Relaxed point defects in HfTiO4 (P-1)

Each is one defect in a periodic cell, named by the atoms that it adds and removes. Nearby atoms may have rearranged, and its site needn't be the most stable one. Unless it was free, the lattice is the bulk crystal's, which may come from another functional.

One interstitial H atom (HHf8O32Ti8, net moment 1 μB), relaxed in r2SCAN with the lattice free:
49
Lattice="4.2782 4.444 5.4768 5.4796 -4.5159 -5.3651 -0.6346 10.0631 0.1466" pbc="T T T"
Hf 5.411 -3.209 -4.139
Hf 5.134 1.772 -4.116
O 6.479 0.51 -3.218
O 6.121 5.538 -3.141
O 3.924 -2.376 -2.995
O 3.643 2.702 -2.97
O 6.073 2.813 -2.211
O 5.738 7.858 -2.159
O 3.616 -0.035 -2.038
O 3.234 4.985 -1.935
Ti 2.45 1.559 -1.778
Ti 7.19 1.313 -1.541
Ti 1.987 6.403 -1.541
Ti 6.851 6.361 -1.498
Hf 4.601 3.725 -1.039
Hf 4.248 8.73 -0.985
O 1.169 0.4 -0.571
O 5.94 0.425 -0.558
O 0.735 5.501 -0.543
O 5.613 5.482 -0.485
O 8.476 1.995 -0.3
O 3.607 2.09 -0.332
O 3.222 7.102 -0.272
O 8.108 7.034 -0.222
H 1.933 0.037 -0.083
O 0.998 2.9 0.481
O 5.891 2.888 0.537
O 0.657 7.944 0.57
O 5.536 7.934 0.585
O 3.487 4.524 0.753
O 8.372 4.461 0.804
O 3.081 9.564 0.818
O 8.061 9.527 0.865
Hf 4.838 1.273 1.224
Hf 4.529 6.303 1.304
Ti 2.248 3.617 1.729
Ti 7.101 3.608 1.831
Ti 6.784 8.658 1.844
Ti 1.913 8.589 1.873
O 5.846 5.019 2.181
O 5.533 10.061 2.258
O 3.335 2.102 2.419
O 3.012 7.117 2.491
O 5.438 7.386 3.138
O 5.145 12.358 3.278
O 2.984 4.417 3.415
O 2.63 9.437 3.497
Hf 3.982 8.175 4.383
Hf 3.627 13.159 4.437

One interstitial Na atom (Hf32NaO128Ti32, charge +1), loosely relaxed in r2SCAN:
193
Lattice="9.1077 9.9322 0.284 -1.2062 8.9409 10.8013 9.2031 -1.1662 10.759" pbc="T T T"
Ti 2.21 3.663 1.781
Ti 6.771 8.555 1.888
O 5.852 4.98 2.208
O 3.379 2.103 2.351
O 10.304 9.901 2.397
O 7.914 7.083 2.557
O 0.895 2.315 3.104
O 5.475 7.297 3.189
O 2.955 4.411 3.426
O 7.542 9.416 3.524
Ti 1.987 0.818 3.766
Ti 6.585 5.799 3.867
Hf 4.311 3.132 4.274
Hf 3.977 8.145 4.359
Hf 8.85 8.111 4.424
Hf 8.516 13.129 4.546
O 0.448 4.939 4.807
O 5.331 4.885 4.849
O 5.007 9.891 4.935
O 3.284 1.515 4.974
O 9.869 9.847 5.043
O 2.951 6.528 5.085
O 7.835 6.49 5.13
O 7.503 11.49 5.232
O 5.588 2.32 5.843
O 5.262 7.318 5.93
O 10.135 7.289 5.993
O 3.218 3.943 6.07
O 8.092 3.911 6.135
O 9.808 12.289 6.094
O 7.754 8.919 6.205
O 12.646 8.882 6.284
Hf 4.561 0.702 6.558
Hf 4.253 5.687 6.637
Hf 9.112 5.671 6.699
Hf 8.782 10.668 6.803
Ti 6.841 3.003 7.125
Ti 1.675 8.019 7.099
Ti 6.506 8.016 7.201
Ti 11.385 7.976 7.268
Ti 6.172 13.036 7.293
Ti 11.061 12.988 7.352
O 5.587 4.427 7.524
O 10.451 4.406 7.576
O 5.253 9.441 7.601
O 10.12 9.391 7.675
O 15.005 9.359 7.715
O 7.957 1.504 7.799
O 2.762 6.542 7.804
O 9.799 14.411 7.75
O 7.628 6.523 7.878
O 12.509 6.483 7.94
O 7.296 11.542 7.965
O 12.181 11.492 8.011
O 5.511 1.738 8.429
O 0.321 6.802 8.437
O 5.191 6.745 8.519
O 10.067 6.698 8.577
O 4.854 11.752 8.567
O 2.692 3.874 8.726
O 2.405 8.865 8.75
O 9.741 11.711 8.658
O 7.579 3.809 8.798
O 7.257 8.845 8.856
O 12.122 8.796 8.926
O 6.915 13.852 8.953
Ti 6.625 0.237 9.085
Ti 1.438 5.301 9.115
Ti 6.321 5.245 9.181
Ti 11.186 5.204 9.247
Ti 6.006 10.271 9.246
Ti 10.864 10.218 9.325
Hf 8.908 2.533 9.686
Hf 3.718 7.615 9.695
Hf 8.587 7.57 9.746
Hf 3.403 12.653 9.741
Hf 13.454 7.523 9.802
Hf 8.264 12.586 9.826
Hf 13.133 12.533 9.889
Hf 7.943 17.604 9.893
O 9.945 4.273 10.243
O 5.059 4.354 10.177
O 9.609 9.318 10.317
O 4.76 9.363 10.268
O 2.447 10.992 10.344
O 4.407 14.397 10.349
O 7.859 0.926 10.398
O 2.681 6.005 10.395
O 14.483 9.279 10.37
O 9.289 14.345 10.397
O 7.563 5.942 10.453
O 12.437 5.895 10.512
O 7.247 10.955 10.526
O 12.115 10.912 10.59
O 6.92 15.97 10.616
O 10.168 1.653 11.311
O 9.867 6.738 11.308
O 4.993 6.793 11.257
O 4.715 11.848 11.308
O 14.734 6.713 11.377
O 9.539 11.765 11.388
O 12.678 3.328 11.51
O 7.811 3.367 11.466
O 2.625 8.426 11.546
O 7.5 8.38 11.533
O 14.407 11.722 11.465
O 9.221 16.791 11.486
O 12.372 8.335 11.587
O 17.223 8.291 11.622
Na 1.158 9.985 11.575
O 7.183 13.406 11.613
O 12.044 13.356 11.672
Hf 3.967 5.17 11.943
Hf 8.967 0.104 12.014
Hf 8.832 5.132 12.012
Hf 3.799 10.213 12.031
Hf 13.722 5.083 12.076
Hf 8.525 10.139 12.095
Hf 13.386 10.091 12.16
Hf 8.193 15.157 12.177
Ti 6.255 7.467 12.522
Ti 11.116 7.437 12.578
Ti 5.937 12.524 12.615
Ti 15.625 12.447 12.738
Ti 10.782 12.453 12.658
Ti 10.464 17.37 12.816
O 10.151 3.868 12.922
O 5.011 8.899 12.927
O 14.733 8.828 13.044
O 9.863 8.864 12.964
O 14.388 13.842 13.138
O 9.525 13.877 13.064
O 7.357 5.982 13.2
O 12.234 5.935 13.259
O 7.035 11.008 13.27
O 11.899 10.958 13.32
O 11.589 15.932 13.431
O 16.731 10.941 13.451
O 4.909 6.22 13.836
O 9.792 6.173 13.891
O 4.6 11.213 13.893
O 14.327 11.131 14.034
O 9.465 11.179 13.962
O 7.276 3.304 14.121
O 9.144 16.173 14.059
O 2.029 8.309 14.162
O 6.977 8.3 14.184
O 11.855 8.255 14.233
O 6.653 13.328 14.269
O 11.516 13.262 14.327
Ti 6.026 4.729 14.527
Ti 10.899 4.691 14.584
Ti 5.721 9.716 14.59
Ti 10.593 9.683 14.623
Ti 15.453 9.646 14.719
Ti 10.262 14.67 14.738
Hf 8.307 7.032 15.067
Hf 7.985 12.042 15.137
Hf 12.853 11.996 15.205
Hf 12.53 17.004 15.31
O 4.448 8.826 15.566
O 9.32 8.79 15.598
O 9 13.784 15.721
O 7.279 5.413 15.785
O 13.879 13.749 15.786
O 6.957 10.421 15.851
O 11.846 10.365 15.888
O 11.505 15.38 16.002
O 9.595 6.195 16.614
O 9.258 11.226 16.691
O 7.211 7.847 16.846
O 14.146 11.177 16.762
O 12.113 7.789 16.883
O 13.811 16.185 16.858
O 11.762 12.819 16.981
O 16.641 12.772 17.068
Hf 8.561 4.588 17.348
Hf 8.223 9.606 17.385
Hf 13.133 9.548 17.455
Hf 12.789 14.564 17.569
Ti 10.492 11.937 17.959
Ti 15.062 16.875 18.125
O 9.63 8.341 18.174
O 14.111 13.281 18.46
O 11.609 10.413 18.573
O 16.187 15.385 18.802
O 9.183 10.662 19.263
O 13.745 15.607 19.435
O 6.686 7.764 19.492
O 11.244 12.728 19.629
Ti 10.356 9.165 19.735
Ti 14.874 14.12 20.111
O 9.079 8.258 20.789

One interstitial Zn atom (Hf16O64Ti16Zn, charge +2), loosely relaxed in r2SCAN:
97
Lattice="-0.5554 -1.0788 10.6382 9.4808 -0.6269 5.44 -0.9285 9.4803 5.4822" pbc="T T T"
Hf -0.045 1.261 1.176
O 1.329 0.042 2.045
O 0.955 2.336 3.159
Ti 2.069 0.779 3.756
O 0.773 -0.087 4.714
O 5.648 -0.137 4.757
O 0.426 4.941 4.828
O 3.289 1.519 5.006
O 5.601 2.308 5.842
O 0.677 2.355 5.865
O 0.396 7.372 5.851
O 3.23 3.962 6.1
Hf -0.362 0.713 6.469
Hf 4.581 0.663 6.537
Hf 4.257 5.699 6.648
Hf -0.65 5.754 6.571
Ti 1.98 3.041 7.04
Ti 6.846 2.997 7.13
Ti 1.635 8.115 7.1
O 5.919 -0.615 7.42
O 1.03 -0.473 7.369
O 0.752 4.528 7.449
O 5.514 4.355 7.59
O 3.116 1.567 7.695
O 8.012 1.539 7.811
O 2.735 6.568 7.811
O 5.595 1.68 8.357
O 0.289 6.847 8.429
O 5.182 6.73 8.486
O 0.706 1.901 8.556
O 7.558 3.833 8.79
O 2.736 3.853 8.764
O 2.367 8.856 8.804
Ti 1.794 0.255 9.019
Ti 1.433 5.458 9.013
Ti 6.686 0.18 9.08
Ti 6.309 5.258 9.198
Hf 4.25 2.595 9.499
Hf 8.884 2.564 9.697
Hf 3.707 7.589 9.683
O 0.514 -0.59 10.024
O 5.391 -0.649 10.077
Zn 1.604 3 10.144
O 0.187 4.394 10.071
O 3.039 1.085 10.247
O 5.064 4.35 10.22
O 7.883 0.92 10.372
O 2.666 5.964 10.378
O 7.551 5.957 10.46
O 5.342 1.797 11.133
O 0.39 1.86 11.227
O 0.101 6.828 11.195
O 4.976 6.773 11.233
O 7.803 3.379 11.458
O 2.607 8.406 11.457
O 7.498 8.379 11.51
O 2.859 3.405 11.557
Hf 4.297 0.195 11.857
Hf -0.931 5.219 11.912
Hf 3.937 5.159 11.977
Ti 6.534 2.5 12.452
Ti 1.349 7.528 12.456
Ti 6.235 7.451 12.484
O 5.613 -1.107 12.735
Ti 1.614 2.477 12.718
O 5.247 3.874 12.875
O 0.367 3.958 12.87
O 2.826 1.006 13.093
O 7.718 1.011 13.142
O 2.451 6.033 13.144
O 7.338 5.972 13.198
O 5.263 1.208 13.731
O 4.899 6.209 13.816
O 0.021 6.303 13.78
O 7.263 3.328 14.092
O 7.009 8.298 14.143
O 2.114 8.357 14.106
O 2.38 3.344 14.19
Ti 6.337 -0.321 14.399
Ti 6.008 4.745 14.514
Ti 1.095 4.838 14.516
Hf 8.455 2.007 14.98
Hf 3.797 2.055 14.966
Hf 3.435 7.079 15
Hf 8.282 7.024 15.078
O 4.788 3.816 15.537
O 7.565 0.363 15.711
O 2.398 5.485 15.744
O 7.278 5.396 15.78
O 4.711 6.252 16.556
O 7.518 2.846 16.756
O 7.19 7.833 16.82
O 2.326 7.951 16.768
Ti 5.939 6.935 17.833
O 7.064 5.444 18.515
O 6.698 7.782 19.47
Hf 8.004 6.514 20.39

One interstitial Zn atom (Hf16O64Ti16Zn, charge +1, atomic moments summing to 0.9 μB), loosely relaxed in r2SCAN:
97
Lattice="-0.5554 -1.0788 10.6382 9.4808 -0.6269 5.44 -0.9285 9.4803 5.4822" pbc="T T T"
Hf -0.047 1.253 1.163
O 1.332 0.071 2.039
O 0.96 2.354 3.172
Ti 2.066 0.78 3.75
O 0.764 -0.084 4.706
O 5.649 -0.132 4.752
O 0.42 4.941 4.818
O 3.292 1.517 5.007
O 5.596 2.312 5.849
O 0.396 7.384 5.807
O 0.671 2.346 5.868
O 3.231 3.959 6.113
Hf -0.361 0.703 6.469
Hf 4.573 0.665 6.538
Hf -0.624 5.77 6.571
Hf 4.253 5.702 6.65
Ti 6.839 2.989 7.143
Ti 1.951 3.062 7.067
Ti 1.643 8.099 7.102
O 5.925 -0.607 7.414
O 1.033 -0.481 7.36
O 0.737 4.527 7.43
O 5.515 4.358 7.592
O 3.107 1.552 7.695
O 8.015 1.53 7.815
O 2.768 6.594 7.814
O 5.591 1.68 8.362
O 0.249 6.89 8.357
O 5.194 6.736 8.491
O 0.7 1.889 8.556
O 2.741 3.816 8.785
O 7.548 3.816 8.803
O 2.359 8.857 8.817
Ti 1.795 0.263 9.01
Ti 1.464 5.495 9.03
Ti 6.69 0.179 9.072
Ti 6.315 5.26 9.197
Hf 4.239 2.589 9.509
Hf 8.882 2.566 9.714
Hf 3.699 7.582 9.693
O 0.51 -0.584 10.011
O 5.395 -0.645 10.071
O 0.128 4.362 10.105
Zn 1.59 3.025 10.153
O 5.074 4.343 10.219
O 3.028 1.082 10.257
O 7.878 0.916 10.377
O 2.725 5.964 10.436
O 7.556 5.955 10.446
O 5.339 1.793 11.143
O 0.4 1.852 11.236
O 0.118 6.829 11.164
O 5 6.776 11.231
O 7.803 3.378 11.469
O 2.612 8.411 11.467
O 7.503 8.371 11.502
O 2.868 3.402 11.567
Hf 4.291 0.19 11.859
Hf -0.911 5.206 11.877
Hf 3.938 5.172 11.975
Ti 6.532 2.5 12.454
Ti 6.238 7.446 12.483
Ti 1.35 7.517 12.451
O 5.626 -1.098 12.729
Ti 1.613 2.474 12.72
O 5.247 3.876 12.874
O 0.376 3.958 12.867
O 2.828 1.011 13.102
O 7.717 1.011 13.142
O 2.453 6.03 13.164
O 7.311 5.953 13.181
O 5.262 1.209 13.741
O 0.022 6.306 13.748
O 4.895 6.223 13.821
O 7.237 3.318 14.101
O 7.013 8.297 14.139
O 2.112 8.355 14.105
O 2.374 3.345 14.199
Ti 6.341 -0.321 14.398
Ti 1.095 4.846 14.512
Ti 5.998 4.75 14.508
Hf 8.46 2.022 14.984
Hf 3.791 2.055 14.976
Hf 3.428 7.083 15.014
Hf 8.295 7.012 15.052
O 4.78 3.819 15.535
O 7.563 0.367 15.709
O 7.276 5.397 15.764
O 2.393 5.483 15.752
O 4.712 6.253 16.558
O 7.5 2.835 16.769
O 7.194 7.825 16.819
O 2.347 7.957 16.763
Ti 5.945 6.924 17.834
O 7.064 5.427 18.497
O 6.702 7.778 19.468
Hf 8.017 6.506 20.38

One interstitial Ag atom (AgHf16O64Ti16, charge +1), loosely relaxed in r2SCAN:
97
Lattice="-0.5554 -1.0788 10.6382 9.4808 -0.6269 5.44 -0.9285 9.4803 5.4822" pbc="T T T"
O 1.084 -0.134 2.232
O 0.918 2.298 3.063
Ti 1.98 0.815 3.783
O 0.772 -0.085 4.774
O 5.663 -0.127 4.756
O 0.46 4.949 4.799
O 3.308 1.5 4.95
O 5.59 2.327 5.838
O 0.727 2.358 5.76
O 0.414 7.394 5.892
O 3.234 3.944 6.052
Hf 4.587 0.692 6.532
Hf -0.325 0.752 6.482
Hf -0.624 5.749 6.582
Hf 4.271 5.687 6.623
Hf 9.283 0.659 6.68
Ti 1.953 3.071 7.026
Ti 6.805 3.047 7.119
O 1.084 -0.508 7.28
Ti 1.633 7.883 7.296
O 5.917 -0.572 7.44
O 0.724 4.481 7.452
O 3.049 1.523 7.636
O 5.543 4.411 7.56
O 7.924 1.554 7.84
O 2.777 6.468 7.854
O 0.644 1.834 8.337
O 5.498 1.725 8.401
O 0.357 6.741 8.465
O 5.201 6.755 8.511
O 2.711 3.834 8.719
Ti 1.806 0.351 8.824
O 7.561 3.842 8.797
O 2.318 8.835 8.839
Ti 6.639 0.25 9.102
Ti 1.472 5.222 9.157
Ti 6.33 5.273 9.199
Hf 4.101 2.651 9.595
Hf 8.911 2.579 9.672
Hf 3.722 7.594 9.716
O 0.383 -0.539 9.799
O 5.403 -0.664 10.104
O 0.193 4.354 10.132
O 3.115 1.017 10.193
O 5.08 4.379 10.214
O 7.902 0.935 10.373
O 2.693 5.97 10.417
O 7.57 5.938 10.474
O 0.373 1.808 11.157
O 5.395 1.809 11.155
O 0.134 6.824 11.181
Ag 1.844 -0.369 11.344
O 4.992 6.79 11.264
O 2.94 3.418 11.394
O 7.851 3.37 11.463
O 2.645 8.407 11.481
O 7.468 8.383 11.51
Hf 4.463 0.182 11.888
Hf -0.902 5.216 11.893
Hf 3.986 5.155 11.979
Ti 1.678 2.545 12.391
Ti 1.389 7.485 12.45
Ti 6.601 2.493 12.48
Ti 6.235 7.475 12.534
O 5.707 -1.116 12.746
O 0.414 3.938 12.795
O 5.315 3.881 12.87
O 2.87 1.056 13.016
O 7.699 0.972 13.145
O 2.495 6.006 13.146
O 7.393 6.01 13.204
O 5.273 1.18 13.729
O 4.939 6.202 13.834
O 0.049 6.262 13.763
O 2.412 3.324 14.047
O 7.329 3.303 14.122
O 2.087 8.31 14.142
O 6.976 8.324 14.181
Ti 6.393 -0.324 14.421
Ti 1.17 4.762 14.447
Ti 6.052 4.719 14.529
Hf 3.768 2.049 14.899
Hf 8.634 1.995 15.008
Hf 8.329 7.044 15.043
Hf 3.447 7.052 15.022
O 4.806 3.789 15.501
O 7.563 0.401 15.735
O 2.435 5.413 15.709
O 7.32 5.418 15.768
O 4.773 6.204 16.55
O 7.522 2.851 16.78
O 7.235 7.837 16.844
O 2.537 7.7 16.919
Ti 5.99 6.915 17.826
O 7.092 5.426 18.526
O 6.695 7.734 19.5
Hf 8.033 6.477 20.37

One interstitial Ag atom (AgHf16O64Ti16, charge +3), loosely relaxed in r2SCAN:
97
Lattice="-0.5554 -1.0788 10.6382 9.4808 -0.6269 5.44 -0.9285 9.4803 5.4822" pbc="T T T"
Hf -0.118 1.21 1.162
O 1.322 0.083 2.054
O 0.958 2.331 3.192
Ti 2.097 0.711 3.816
O 0.445 4.941 4.674
O 0.773 -0.095 4.756
O 5.655 -0.084 4.816
O 3.272 1.496 5.063
O 0.396 7.388 5.806
O 5.582 2.314 5.894
O 0.688 2.359 5.863
O 3.221 3.94 6.196
Hf -0.337 0.712 6.541
Hf -0.68 5.785 6.491
Hf 4.57 0.678 6.615
Hf 4.292 5.7 6.585
Ti 1.912 3.016 7.1
Ti 6.862 3.002 7.142
Ti 1.571 8.173 7.055
O 1.015 -0.542 7.399
O 0.77 4.59 7.37
O 5.907 -0.615 7.469
O 5.597 4.43 7.507
O 2.711 6.555 7.687
O 3.101 1.589 7.789
O 8.007 1.527 7.852
O 5.56 1.701 8.429
O 0.625 1.801 8.43
O 0.279 6.948 8.377
O 5.144 6.729 8.456
O 7.549 3.823 8.802
Ti 1.504 5.629 8.794
O 2.343 8.801 8.817
O 2.543 3.806 8.955
Ti 6.677 0.224 9.117
Ti 1.765 0.277 9.059
Ti 6.286 5.252 9.166
Hf 4.122 2.533 9.606
Hf 8.854 2.555 9.727
Hf 3.781 7.664 9.704
O -0.049 4.531 9.89
O 0.49 -0.616 10.024
O 5.409 -0.669 10.106
O 5.028 4.349 10.155
O 3.018 0.975 10.334
O 2.695 6.03 10.301
O 7.88 0.908 10.425
O 7.568 5.939 10.412
Ag 1.557 3.899 10.753
O 0.414 1.77 11.212
O 5.357 1.757 11.155
O 0.096 6.828 11.172
O 5.045 6.807 11.206
O 7.84 3.367 11.469
O 7.491 8.335 11.488
O 2.622 8.42 11.484
O 3.163 3.269 11.617
Hf 4.326 0.135 11.847
Hf -1.008 5.271 11.9
Hf 4.065 5.218 11.968
Ti 1.349 7.526 12.449
Ti 6.555 2.466 12.453
Ti 6.247 7.475 12.534
O 0.57 3.996 12.551
Ti 1.602 2.173 12.718
O 5.558 -1.161 12.801
O 5.358 3.924 12.81
O 2.831 0.856 13.13
O 2.487 6 13.082
O 7.669 0.967 13.163
O 7.357 5.962 13.198
O 5.234 1.215 13.747
O 0.012 6.212 13.718
O 4.924 6.209 13.784
O 2.345 3.214 14.139
O 7.235 3.251 14.137
O 2.097 8.342 14.11
O 7.037 8.339 14.142
Ti 6.343 -0.301 14.411
Ti 1.201 4.782 14.409
Ti 6.038 4.71 14.494
Hf 3.793 2.017 15.015
Hf 8.524 1.955 14.978
Hf 3.448 7.09 14.969
Hf 8.264 7.042 15.101
O 4.753 3.809 15.478
O 2.421 5.443 15.648
O 7.546 0.366 15.741
O 7.237 5.418 15.79
O 4.713 6.267 16.522
O 7.565 2.826 16.791
O 7.184 7.845 16.839
O 2.34 7.898 16.753
Ti 5.917 6.953 17.829
O 7.034 5.474 18.516
O 6.686 7.792 19.476
Hf 8.025 6.499 20.33

One interstitial Ag atom (AgHf16O64Ti16, charge -1), loosely relaxed in r2SCAN:
97
Lattice="-0.5554 -1.0788 10.6382 9.4808 -0.6269 5.44 -0.9285 9.4803 5.4822" pbc="T T T"
O 0.903 2.349 3.042
Ti 2.03 0.842 3.627
O 5.646 -0.121 4.741
O 0.425 4.977 4.776
O 0.801 0.042 4.86
O 3.298 1.556 4.965
O 5.593 2.347 5.843
O 0.682 2.448 5.788
O 0.374 7.409 5.869
O 3.244 3.99 6.065
Hf 4.541 0.728 6.507
Hf -0.3 0.787 6.483
Hf -0.651 5.755 6.573
Hf 4.255 5.752 6.632
Hf 9.318 0.625 6.682
Ti 1.962 3.085 7.009
Ti 6.808 3.058 7.115
O 1.021 -0.519 7.355
O 5.87 -0.522 7.425
O 0.735 4.495 7.427
Ti 1.487 7.943 7.354
O 5.555 4.458 7.529
O 3.026 1.523 7.667
O 7.918 1.551 7.831
O 2.773 6.499 7.872
O -0.226 9.078 7.974
O 0.632 1.848 8.348
O 5.469 1.783 8.414
O 0.307 6.681 8.454
O 5.206 6.781 8.509
O 2.706 3.833 8.717
O 7.538 3.841 8.797
Ti 1.774 0.367 8.873
O 2.305 8.812 8.899
Ti 6.611 0.289 9.092
Ti 1.476 5.244 9.127
Ti 6.31 5.28 9.181
Hf 4.062 2.647 9.636
Hf -1.055 7.87 9.562
Hf 8.894 2.586 9.665
Hf 3.704 7.581 9.706
O 0.402 -0.529 9.901
O 5.369 -0.6 10.108
O 0.183 4.383 10.109
O 5.06 4.385 10.201
O 3.042 1.021 10.26
O 7.881 0.956 10.368
O 2.683 5.964 10.42
O 7.563 5.951 10.423
O 0.332 1.875 11.139
O 5.354 1.821 11.182
O 0.154 6.884 11.159
O 4.964 6.791 11.265
O 2.914 3.438 11.404
Ag 1.801 -0.36 11.536
O 7.815 3.389 11.456
O 2.631 8.42 11.497
O 7.411 8.395 11.506
Hf -0.9 5.272 11.831
Hf 4.435 0.168 11.91
Hf 3.96 5.166 11.999
Ti 1.633 2.546 12.392
Ti 6.571 2.509 12.496
Ti 1.367 7.523 12.468
Ti 6.186 7.493 12.547
O 5.722 -1.088 12.748
O 0.404 3.993 12.768
O 5.284 3.892 12.878
O 7.699 1.01 13.148
O 2.959 1.191 13.102
O 2.461 6.033 13.143
O 7.324 6.001 13.114
O 0.032 6.304 13.747
O 5.307 1.202 13.773
O 4.893 6.225 13.832
O 7.32 3.34 14.116
O 2.371 3.373 14.062
O 2.069 8.349 14.156
O 6.812 8.277 14.247
Ti 6.385 -0.304 14.438
Ti 1.154 4.795 14.442
Ti 6.069 4.792 14.533
Hf 3.759 2.1 14.908
Hf 8.611 2.02 15.005
Hf 3.42 7.109 15.059
O 4.81 3.843 15.498
O 7.562 0.413 15.742
O 2.424 5.443 15.707
O 7.355 5.492 15.707
O 4.791 6.244 16.547
O 7.504 2.891 16.771
O 7.246 7.887 16.847
O 2.561 7.749 16.885
Ti 6.016 6.956 17.811
O 7.091 5.448 18.483
O 6.717 7.764 19.498
Hf 8.022 6.49 20.369

One interstitial Ag atom (AgHf16O64Ti16, atomic moments summing to 0.9 μB), loosely relaxed in r2SCAN:
97
Lattice="-0.5554 -1.0788 10.6382 9.4808 -0.6269 5.44 -0.9285 9.4803 5.4822" pbc="T T T"
O 1.041 -0.108 2.229
O 0.912 2.33 3.059
Ti 1.984 0.813 3.763
O 0.76 -0.053 4.785
O 5.636 -0.106 4.758
O 0.442 4.972 4.795
O 3.284 1.528 4.959
O 5.568 2.349 5.846
O 0.705 2.394 5.766
O 0.348 7.418 5.856
O 3.223 3.971 6.06
Hf 4.564 0.712 6.536
Hf -0.333 0.779 6.487
Hf 4.248 5.719 6.644
Hf -0.634 5.784 6.579
Hf 9.286 0.669 6.659
Ti 1.942 3.095 7.038
Ti 6.792 3.065 7.124
O 1.037 -0.499 7.312
Ti 1.602 7.88 7.272
O 5.894 -0.543 7.446
O 0.716 4.516 7.453
O 3.033 1.547 7.648
O 5.524 4.434 7.564
O 7.916 1.574 7.827
O 2.791 6.479 7.9
O 0.614 1.866 8.33
O 5.484 1.756 8.408
O 0.326 6.757 8.478
O 5.201 6.788 8.529
O 2.686 3.848 8.732
O 7.545 3.86 8.8
Ti 1.79 0.396 8.855
O 2.302 8.854 8.858
Ti 6.63 0.283 9.101
Ti 1.445 5.265 9.16
Ti 6.311 5.3 9.203
Hf 4.081 2.677 9.608
Hf 8.905 2.597 9.666
Hf 3.682 7.607 9.717
O 0.314 -0.507 9.845
O 5.407 -0.635 10.102
O 0.163 4.381 10.134
O 3.128 1.042 10.228
O 5.059 4.405 10.221
O 7.893 0.962 10.368
O 2.672 5.983 10.446
O 7.533 5.963 10.473
O 0.364 1.84 11.147
O 5.391 1.836 11.162
O 0.116 6.851 11.184
Ag 1.841 -0.386 11.329
O 4.962 6.813 11.28
O 2.924 3.437 11.409
O 7.837 3.398 11.465
O 2.62 8.431 11.495
O 7.421 8.409 11.51
Hf 4.442 0.205 11.89
Hf -0.914 5.239 11.89
Hf 3.957 5.182 11.993
Ti 1.656 2.557 12.399
Ti 6.587 2.522 12.48
Ti 1.352 7.524 12.473
Ti 6.209 7.496 12.541
O 5.705 -1.08 12.743
O 0.398 3.961 12.798
O 5.297 3.912 12.875
O 2.851 1.076 13.028
O 7.678 0.999 13.139
O 2.475 6.033 13.174
O 7.371 6.035 13.199
O 5.252 1.206 13.741
O 0.03 6.285 13.758
O 4.919 6.231 13.852
O 7.307 3.329 14.129
O 2.396 3.356 14.055
O 2.07 8.34 14.157
O 6.953 8.346 14.186
Ti 6.367 -0.305 14.426
Ti 6.032 4.749 14.536
Ti 1.154 4.795 14.453
Hf 3.747 2.075 14.909
Hf 8.613 2.022 15.005
Hf 3.422 7.089 15.047
Hf 8.32 7.083 15.041
O 4.789 3.815 15.505
O 7.536 0.438 15.731
O 2.397 5.448 15.74
O 7.307 5.45 15.765
O 4.763 6.219 16.562
O 7.499 2.879 16.784
O 7.22 7.864 16.847
O 2.57 7.748 16.918
Ti 5.978 6.945 17.832
O 7.078 5.448 18.518
O 6.671 7.757 19.506
Hf 8.016 6.503 20.377

One interstitial Ag atom (AgHf16O64Ti16, charge +2, atomic moments summing to 0.9 μB), loosely relaxed in r2SCAN:
97
Lattice="-0.5554 -1.0788 10.6382 9.4808 -0.6269 5.44 -0.9285 9.4803 5.4822" pbc="T T T"
O 1.159 -0.044 2.1
O 0.889 2.318 3.079
Ti 2.001 0.849 3.788
O 0.762 -0.075 4.711
O 5.662 -0.116 4.759
O 0.448 4.971 4.816
O 3.316 1.533 4.932
O 0.711 2.367 5.771
O 5.582 2.347 5.853
O 0.412 7.411 5.879
O 3.219 3.967 6.072
Hf 4.591 0.7 6.529
Hf -0.359 0.763 6.469
Hf 4.258 5.714 6.64
Hf -0.633 5.783 6.597
Hf 9.186 0.691 6.722
Ti 1.93 3.099 7.036
Ti 6.771 3.1 7.143
O 1.069 -0.521 7.234
Ti 1.663 7.923 7.234
O 5.921 -0.56 7.436
O 0.699 4.502 7.468
O 3.026 1.534 7.606
O 5.5 4.428 7.598
O 7.874 1.606 7.874
O 2.766 6.51 7.855
O 0.619 1.814 8.345
O 5.455 1.725 8.413
O 0.33 6.786 8.45
O 5.195 6.773 8.518
Ti 1.835 0.336 8.714
O 2.676 3.846 8.739
O 7.541 3.882 8.817
O 2.305 8.859 8.813
Ti 6.631 0.273 9.096
Ti 1.431 5.259 9.165
Ti 6.311 5.303 9.23
Hf 4.075 2.671 9.619
Hf 8.89 2.608 9.694
Hf 3.701 7.613 9.706
O 0.503 -0.577 9.816
O 5.418 -0.668 10.104
O 0.168 4.365 10.135
O 3.102 0.963 10.159
O 5.057 4.38 10.232
O 7.883 0.955 10.382
O 2.667 5.99 10.427
O 7.557 5.969 10.493
O 0.294 1.841 11.189
O 5.372 1.818 11.155
O 0.114 6.822 11.161
O 4.98 6.795 11.257
Ag 1.784 -0.105 11.375
O 2.908 3.402 11.402
O 7.831 3.399 11.478
O 2.634 8.426 11.453
O 7.461 8.406 11.484
Hf 4.496 0.164 11.878
Hf -0.931 5.228 11.896
Hf 3.977 5.159 11.977
Ti 1.614 2.592 12.413
Ti 1.4 7.459 12.406
Ti 6.582 2.512 12.479
Ti 6.232 7.486 12.511
O 5.692 -1.136 12.76
O 0.382 3.96 12.814
O 2.813 0.982 12.937
O 5.27 3.873 12.896
O 7.668 0.988 13.139
O 2.48 5.989 13.143
O 7.365 6.023 13.219
O 5.227 1.173 13.728
O 4.926 6.219 13.832
O 0.045 6.274 13.756
O 2.386 3.3 14.064
O 7.299 3.312 14.131
O 2.12 8.319 14.074
O 7.031 8.397 14.118
Ti 6.386 -0.319 14.416
Ti 6.038 4.735 14.529
Ti 1.154 4.784 14.465
Hf 3.794 2.098 14.939
Hf 8.616 2.003 15.005
Hf 8.296 7.046 15.043
Hf 3.441 7.065 15.013
O 4.799 3.817 15.537
O 7.551 0.402 15.735
O 2.419 5.437 15.717
O 7.284 5.429 15.787
O 4.747 6.233 16.56
O 7.49 2.87 16.789
O 7.212 7.851 16.813
O 2.47 7.772 16.871
Ti 5.993 6.917 17.822
O 7.079 5.442 18.539
O 6.742 7.781 19.473
Hf 8.034 6.489 20.371
